Relaxed structures: P63mc AlN(10-10) on Pca21 HfO2(100)

5 cells of AlN(10-10) on 3 of HfO2(100), with [0001] along [010]; the film is strained by +0.9% and −2.6% in the plane and +0.6% along its normal. The learned potential PET-MAD placed the film on the substrate, for up to three pairs of terminations. DFT then relaxed up to 6 Å on each side of the interface, with the rest of the substrate held and the rest of the film rigid, and the same atoms of each slab alone.

The strained slab of P63mc AlN(10-10) alone (70 Al and 70 N atoms), relaxed in r2SCAN+rVV10:
140
Lattice="5.0147 0 0 0 15.1113 0 0 0 30.24" pbc="T T F"
N 1.028 0.833 6.579
N 1.028 3.856 6.579
N 1.028 6.878 6.579
N 1.028 9.9 6.579
N 1.028 12.922 6.579
Al 4.301 0.833 6.794
Al 4.301 3.856 6.794
Al 4.301 6.878 6.794
Al 4.301 9.9 6.794
Al 4.301 12.922 6.794
Al 1.632 2.344 7.378
Al 1.632 5.367 7.378
Al 1.632 8.389 7.378
Al 1.632 11.411 7.378
Al 1.632 14.434 7.378
N 3.53 2.345 7.463
N 3.53 5.367 7.463
N 3.53 8.389 7.463
N 3.53 11.411 7.463
N 3.53 14.434 7.463
N 1.052 2.345 9.246
N 1.052 5.368 9.245
N 1.052 8.39 9.246
N 1.052 11.412 9.246
N 1.052 14.434 9.245
Al 4.182 2.345 9.29
Al 4.182 5.367 9.29
Al 4.182 8.39 9.29
Al 4.182 11.412 9.29
Al 4.182 14.434 9.29
Al 1.65 0.834 10.155
N 3.554 0.834 10.177
Al 1.65 3.857 10.155
N 3.554 3.856 10.177
Al 1.651 6.879 10.155
N 3.555 6.878 10.177
Al 1.65 9.901 10.155
N 3.555 9.901 10.177
Al 1.65 12.923 10.155
N 3.555 12.923 10.177
N 1.053 0.834 11.952
Al 4.17 0.834 11.96
N 1.053 3.857 11.952
Al 4.17 3.857 11.96
N 1.053 6.879 11.952
Al 4.17 6.879 11.96
N 1.053 9.901 11.952
Al 4.17 9.901 11.96
N 1.053 12.923 11.952
Al 4.17 12.924 11.96
Al 1.663 2.345 12.873
N 3.561 2.346 12.881
Al 1.663 5.368 12.873
N 3.561 5.368 12.881
Al 1.663 8.39 12.873
N 3.561 8.39 12.881
Al 1.663 11.412 12.873
N 3.561 11.413 12.881
Al 1.663 14.434 12.873
N 3.561 14.435 12.881
N 1.053 2.345 14.655
Al 4.17 2.346 14.663
N 1.053 5.368 14.655
Al 4.17 5.368 14.663
N 1.053 8.39 14.655
Al 4.17 8.39 14.663
N 1.053 11.412 14.655
Al 4.17 11.412 14.663
N 1.053 14.434 14.655
Al 4.17 14.435 14.663
Al 1.663 0.834 15.576
N 3.561 0.835 15.584
Al 1.663 3.857 15.576
N 3.561 3.857 15.584
Al 1.663 6.879 15.576
N 3.561 6.879 15.584
Al 1.663 9.901 15.576
N 3.561 9.902 15.584
Al 1.663 12.923 15.576
N 3.561 12.924 15.584
N 1.053 0.834 17.358
Al 4.17 0.834 17.366
N 1.053 3.857 17.358
Al 4.17 3.857 17.366
N 1.053 6.879 17.358
Al 4.17 6.879 17.366
N 1.053 9.901 17.358
Al 4.17 9.901 17.366
N 1.053 12.923 17.358
Al 4.17 12.924 17.366
Al 1.663 2.345 18.279
N 3.561 2.346 18.287
Al 1.663 5.368 18.279
N 3.561 5.368 18.287
Al 1.663 8.39 18.279
N 3.561 8.39 18.287
Al 1.663 11.412 18.279
N 3.561 11.413 18.287
Al 1.663 14.434 18.279
N 3.561 14.435 18.287
N 1.046 2.345 20.063
Al 4.159 2.345 20.075
N 1.046 5.367 20.063
Al 4.159 5.367 20.075
N 1.046 8.389 20.063
Al 4.159 8.39 20.075
N 1.046 11.412 20.063
Al 4.159 11.412 20.075
N 1.046 14.434 20.063
Al 4.159 14.434 20.075
Al 1.678 0.834 20.94
Al 1.678 3.856 20.94
Al 1.678 6.878 20.94
Al 1.678 9.901 20.94
Al 1.678 12.923 20.94
N 3.561 0.834 20.984
N 3.561 3.856 20.984
N 3.561 6.879 20.984
N 3.561 9.901 20.984
N 3.561 12.923 20.984
N 1.024 0.834 22.775
Al 4.142 0.833 22.848
N 1.024 3.856 22.775
Al 4.142 3.855 22.848
N 1.024 6.878 22.775
Al 4.142 6.878 22.848
N 1.024 9.9 22.775
Al 4.142 9.9 22.848
N 1.024 12.923 22.775
Al 4.142 12.922 22.848
Al 1.793 2.345 23.438
Al 1.793 5.367 23.438
Al 1.793 8.39 23.438
Al 1.793 11.412 23.438
Al 1.793 14.434 23.438
N 3.536 2.344 23.645
N 3.536 5.366 23.645
N 3.536 8.388 23.645
N 3.536 11.411 23.645
N 3.536 14.433 23.645
